Relaxed structures: Pm-3m Ni3Si(100) on Fm-3m TiC(100)

4 cells of Ni3Si(100) on 5 of TiC(100), with [001] along [01-3]; the film is strained by −1.1% and −1.1% in the plane and +1.1% along its normal. The learned potential PET-MAD placed the film on the substrate, for up to three pairs of terminations. DFT then relaxed up to 6 Å on each side of the interface, with the rest of the substrate held and the rest of the film rigid, and the same atoms of each slab alone.

The interface (30 C, 48 Ni, 16 Si and 30 Ti atoms), relaxed in r2SCAN+rVV10:
124
Lattice="3.0589 6.1178 0 -6.1178 3.0589 0 0 0 38.4" pbc="T T F"
C -0.001 0 6.71
C -3.06 3.059 6.71
C -0.001 3.059 6.71
C -3.06 6.118 6.71
C -0.001 6.118 6.71
Ti -1.531 1.53 6.811
Ti -4.59 4.589 6.811
Ti -1.531 4.589 6.811
Ti 1.528 4.589 6.811
Ti -1.531 7.648 6.811
Ti -0.001 0.002 8.9
C -1.531 1.529 8.883
Ti -3.06 3.061 8.9
Ti -0.001 3.061 8.9
C -4.59 4.588 8.883
C -1.531 4.588 8.883
C 1.528 4.588 8.883
Ti -3.06 6.12 8.9
Ti -0.001 6.12 8.9
C -1.531 7.647 8.883
Ti -1.531 1.532 11.044
C -3.059 3.058 11.037
C 0 3.058 11.037
Ti -4.589 4.591 11.044
Ti -1.531 4.591 11.044
Ti 1.528 4.591 11.044
C -3.059 6.117 11.037
C 0 6.117 11.037
C 3.059 6.117 11.037
Ti -1.53 7.65 11.044
Ti 0.002 0.004 13.187
C -1.527 1.534 13.219
Ti -3.057 3.061 13.192
Ti 0 3.059 13.192
C -4.59 4.591 13.214
C -1.528 4.587 13.214
C 1.527 4.586 13.219
Ti -3.061 6.117 13.191
Ti -0.002 6.115 13.187
C -1.529 7.648 13.193
C -0.01 0.008 15.341
Ti -1.52 1.537 15.334
C -3.05 3.064 15.35
Ti -4.591 4.605 15.345
Ti -1.525 4.572 15.345
Ti 1.521 4.582 15.333
C -3.066 6.113 15.35
C 0.011 6.11 15.342
Ti -1.529 7.647 15.312
C 0 3.06 15.421
Ti -3.105 3.059 17.413
Ti -3.011 6.118 17.413
Ti -0.021 6.155 17.378
C -1.528 7.647 17.437
Ti -3.034 9.14 17.377
Ti 0.001 3.058 17.572
C -4.574 4.565 17.642
C -1.543 4.612 17.65
C -1.561 1.5 17.718
C 1.564 4.618 17.722
Ni 1.538 6.118 19.298
Ni -1.521 7.648 19.339
Ni -2.17 2.264 19.518
Ni -5.286 3.988 19.47
Ni -3.044 4.588 19.484
Ni -0.806 5.189 19.474
Ni -3.93 6.913 19.52
Ni 0.011 3.058 20.07
Si -0.052 6.917 21.143
Si -2.986 8.378 21.143
Ni -3.826 3.024 21.215
Ni -2.27 6.154 21.215
Ni -0.825 1.261 21.295
Si -1.632 3.842 21.328
Ni 0.847 4.856 21.296
Si -4.463 5.332 21.327
Ni 0.012 3.058 22.873
Ni -2.282 2.285 22.998
Ni -5.332 3.816 23.012
Ni -3.048 4.588 23.024
Ni -0.763 5.36 23.012
Ni -3.813 6.892 22.998
Ni -1.518 7.647 22.999
Ni 1.541 6.118 23.145
Ni -0.753 1.529 24.761
Ni -3.812 3.059 24.761
Si -1.518 3.823 24.761
Ni 0.776 4.588 24.761
Si -4.577 5.353 24.761
Ni -2.283 6.118 24.761
Si 0.011 6.882 24.761
Si -3.047 8.412 24.761
Ni -2.283 2.294 26.509
Ni 0.012 3.059 26.509
Ni -5.342 3.823 26.509
Ni -3.047 4.588 26.509
Ni -0.753 5.353 26.509
Ni 1.541 6.118 26.509
Ni -3.812 6.882 26.509
Ni -1.518 7.647 26.509
Ni -0.754 1.53 28.247
Ni -3.812 3.06 28.247
Si -1.515 3.825 28.235
Ni 0.776 4.589 28.247
Si -4.574 5.354 28.235
Ni -2.283 6.119 28.247
Si 0.014 6.884 28.235
Si -3.045 8.413 28.235
Ni -2.283 2.297 29.995
Ni 0.012 3.062 29.994
Ni -5.342 3.826 29.995
Ni -3.047 4.591 29.994
Ni -0.754 5.356 29.995
Ni 1.542 6.121 29.994
Ni -3.813 6.885 29.995
Ni -1.517 7.65 29.994
Si -1.516 3.828 31.629
Si -4.575 5.357 31.629
Si 0.014 6.887 31.629
Si -3.045 8.416 31.629
Ni -0.752 1.532 31.766
Ni -3.811 3.061 31.766
Ni 0.778 4.591 31.766
Ni -2.281 6.12 31.766

The strained slab of Pm-3m Ni3Si(100) alone (48 Ni and 16 Si atoms), relaxed in r2SCAN+rVV10:
64
Lattice="3.0589 6.1178 0 -6.1178 3.0589 0 0 0 25.6" pbc="T T F"
Ni -2.071 2.701 6.651
Ni 0.428 2.851 6.651
Ni -5.54 3.41 6.651
Ni -3.451 4.79 6.651
Ni -0.952 4.94 6.651
Ni 1.137 6.32 6.651
Ni -3.601 7.289 6.651
Ni -1.101 7.439 6.651
Ni -0.747 1.526 8.334
Ni -3.806 3.056 8.334
Ni 0.783 4.585 8.334
Ni -2.276 6.115 8.334
Si -1.512 3.821 8.512
Si -4.57 5.35 8.512
Si 0.018 6.879 8.512
Si -3.041 8.409 8.512
Ni -2.276 2.292 10.152
Ni 0.019 3.055 10.151
Ni -5.336 3.82 10.151
Ni -3.042 4.585 10.151
Ni -0.747 5.349 10.151
Ni 1.547 6.115 10.151
Ni -3.805 6.88 10.151
Ni -1.511 7.644 10.151
Ni -0.747 1.526 11.911
Ni -3.806 3.056 11.911
Si -1.511 3.82 11.911
Ni 0.783 4.585 11.911
Si -4.57 5.35 11.911
Ni -2.276 6.114 11.911
Si 0.018 6.879 11.911
Si -3.041 8.409 11.911
Ni -2.276 2.291 13.659
Ni 0.018 3.056 13.659
Ni -5.335 3.82 13.659
Ni -3.041 4.585 13.659
Ni -0.747 5.35 13.659
Ni 1.548 6.115 13.659
Ni -3.805 6.879 13.659
Ni -1.511 7.644 13.659
Ni -0.747 1.527 15.397
Ni -3.806 3.057 15.397
Si -1.508 3.821 15.385
Ni 0.783 4.586 15.397
Si -4.567 5.351 15.385
Ni -2.276 6.116 15.397
Si 0.021 6.88 15.385
Si -3.038 8.41 15.385
Ni -2.276 2.294 17.145
Ni 0.019 3.059 17.144
Ni -5.335 3.823 17.145
Ni -3.04 4.588 17.144
Ni -0.747 5.353 17.145
Ni 1.548 6.118 17.144
Ni -3.806 6.882 17.145
Ni -1.511 7.647 17.144
Si -1.509 3.825 18.779
Si -4.568 5.354 18.779
Si 0.02 6.883 18.779
Si -3.039 8.413 18.779
Ni -0.745 1.529 18.916
Ni -3.804 3.058 18.916
Ni 0.784 4.588 18.916
Ni -2.275 6.117 18.916

The interface (30 C, 48 Ni, 16 Si and 30 Ti atoms), relaxed in r2SCAN+rVV10:
124
Lattice="3.0589 6.1178 0 -6.1178 3.0589 0 0 0 38.4" pbc="T T F"
C -0.001 0 6.71
C -3.06 3.059 6.71
C -0.001 3.059 6.71
C -3.06 6.118 6.71
C -0.001 6.118 6.71
Ti -1.531 1.53 6.811
Ti -4.59 4.589 6.811
Ti -1.531 4.589 6.811
Ti 1.528 4.589 6.811
Ti -1.531 7.648 6.811
Ti -0.001 0.002 8.9
C -1.531 1.529 8.884
Ti -3.06 3.061 8.9
Ti -0.001 3.061 8.9
C -4.59 4.588 8.884
C -1.531 4.588 8.884
C 1.528 4.588 8.884
Ti -3.06 6.12 8.9
Ti -0.001 6.12 8.9
C -1.531 7.647 8.884
Ti -1.531 1.532 11.045
C -3.059 3.058 11.037
C 0 3.058 11.037
Ti -4.589 4.591 11.045
Ti -1.531 4.591 11.045
Ti 1.528 4.591 11.045
C -3.059 6.117 11.037
C 0 6.117 11.037
C 3.059 6.117 11.037
Ti -1.53 7.65 11.045
C -1.519 1.536 13.214
Ti -6.112 3.056 13.179
Ti -3.046 3.06 13.185
Ti 0.006 3.068 13.183
C -4.579 4.595 13.222
C -1.522 4.593 13.211
C 1.543 4.595 13.217
Ti -3.043 6.126 13.189
Ti 0.006 6.12 13.19
C -1.521 7.643 13.209
Ti -1.5 1.536 15.318
Ti -4.567 4.605 15.291
Ti -1.527 4.596 15.346
Ti 1.556 4.586 15.337
Ti -1.505 7.649 15.344
C -6.089 3.075 15.36
C -3.048 3.071 15.367
C 0.028 3.062 15.379
C -3.054 6.116 15.397
C 0.027 6.117 15.367
Ti -3.034 3.028 17.416
Ti -6.066 3.091 17.392
Ti -0.028 3.103 17.438
Ti 0.058 6.111 17.409
C -1.54 4.568 17.532
Ti -3.022 6.137 17.502
C -1.458 7.605 17.498
C -1.489 1.554 17.597
C 1.591 4.656 17.603
C -4.598 4.585 17.863
Ni -1.956 4.298 19.442
Ni -1.066 7.377 19.386
Si -1.452 1.694 19.516
Ni 2.29 5.213 19.488
Ni 1.08 2.625 19.594
Si -4.461 3.484 19.683
Si 0.149 4.804 19.916
Si -2.914 6.308 20.128
Ni 0.08 0.983 21.208
Ni -2.925 2.549 21.161
Ni -0.655 3.231 21.32
Ni 0.889 6.42 21.259
Ni -3.703 4.762 21.488
Ni -1.342 5.587 21.501
Ni -2.165 7.951 21.482
Ni 1.622 4.066 21.566
Ni 0.831 2.471 23.142
Ni -2.159 3.991 23.131
Ni 2.404 5.672 23.143
Ni -0.575 7.16 23.122
Si -1.409 1.77 23.155
Si -4.463 3.287 23.214
Si 0.124 4.819 23.227
Si -2.919 6.363 23.21
Ni 0.125 0.999 24.904
Ni -2.934 2.529 24.904
Ni -0.64 3.293 24.904
Ni 1.655 4.058 24.904
Ni -3.699 4.823 24.904
Ni -1.404 5.588 24.904
Ni 0.89 6.352 24.904
Ni -2.169 7.882 24.904
Si -1.404 1.764 26.652
Ni 0.89 2.529 26.652
Si -4.463 3.293 26.652
Ni -2.169 4.058 26.652
Si 0.125 4.823 26.652
Ni 2.419 5.588 26.652
Si -2.934 6.352 26.652
Ni -0.64 7.117 26.652
Ni 0.124 1 28.385
Ni -2.935 2.529 28.385
Ni -0.641 3.294 28.386
Ni 1.653 4.059 28.385
Ni -3.7 4.823 28.386
Ni -1.406 5.588 28.385
Ni 0.888 6.353 28.386
Ni -2.17 7.882 28.386
Ni 0.888 2.53 30.114
Ni -2.171 4.06 30.114
Ni 2.418 5.589 30.114
Ni -0.641 7.119 30.114
Si -1.404 1.766 30.154
Si -4.463 3.296 30.154
Si 0.126 4.825 30.154
Si -2.933 6.355 30.154
Ni 0.124 1.002 31.781
Ni -2.935 2.531 31.781
Ni -0.642 3.296 31.782
Ni 1.654 4.061 31.781
Ni -3.701 4.825 31.782
Ni -1.405 5.59 31.781
Ni 0.887 6.355 31.782
Ni -2.171 7.884 31.782

The strained slab of Pm-3m Ni3Si(100) alone (48 Ni and 16 Si atoms), relaxed in r2SCAN+rVV10:
64
Lattice="3.0589 6.1178 0 -6.1178 3.0589 0 0 0 25.6" pbc="T T F"
Ni 0.993 2.606 6.677
Ni -2.066 4.136 6.677
Ni 2.522 5.665 6.677
Ni -0.536 7.195 6.677
Si -1.301 1.842 6.889
Si -4.36 3.371 6.889
Si 0.228 4.901 6.889
Si -2.831 6.43 6.889
Ni 0.228 1.077 8.485
Ni -2.831 2.607 8.485
Ni -0.536 3.371 8.485
Ni 1.758 4.136 8.485
Ni -3.595 4.901 8.485
Ni -1.301 5.665 8.485
Ni 0.993 6.43 8.485
Ni -2.066 7.96 8.485
Ni 0.993 2.606 10.22
Ni -2.066 4.136 10.22
Ni 2.522 5.665 10.22
Ni -0.536 7.195 10.22
Si -1.301 1.842 10.309
Si -4.36 3.371 10.309
Si 0.228 4.901 10.309
Si -2.831 6.43 10.309
Ni 0.228 1.077 11.99
Ni -2.831 2.606 11.99
Ni -0.536 3.371 11.99
Ni 1.758 4.136 11.99
Ni -3.595 4.901 11.99
Ni -1.301 5.665 11.99
Ni 0.993 6.43 11.99
Ni -2.066 7.959 11.99
Si -1.301 1.842 13.738
Ni 0.993 2.606 13.738
Si -4.36 3.371 13.738
Ni -2.066 4.136 13.738
Si 0.228 4.901 13.738
Ni 2.522 5.665 13.738
Si -2.831 6.43 13.738
Ni -0.537 7.195 13.738
Ni 0.227 1.077 15.472
Ni -2.832 2.607 15.472
Ni -0.538 3.371 15.472
Ni 1.756 4.136 15.472
Ni -3.597 4.901 15.472
Ni -1.302 5.666 15.472
Ni 0.992 6.43 15.472
Ni -2.067 7.96 15.472
Si -1.3 1.844 17.241
Ni 0.992 2.608 17.201
Si -4.359 3.374 17.241
Ni -2.067 4.137 17.201
Si 0.229 4.903 17.241
Ni 2.521 5.667 17.201
Si -2.83 6.432 17.241
Ni -0.538 7.196 17.201
Ni 0.228 1.079 18.867
Ni -2.831 2.609 18.867
Ni -0.539 3.373 18.868
Ni 1.757 4.138 18.867
Ni -3.598 4.903 18.868
Ni -1.302 5.668 18.867
Ni 0.991 6.432 18.868
Ni -2.068 7.962 18.868
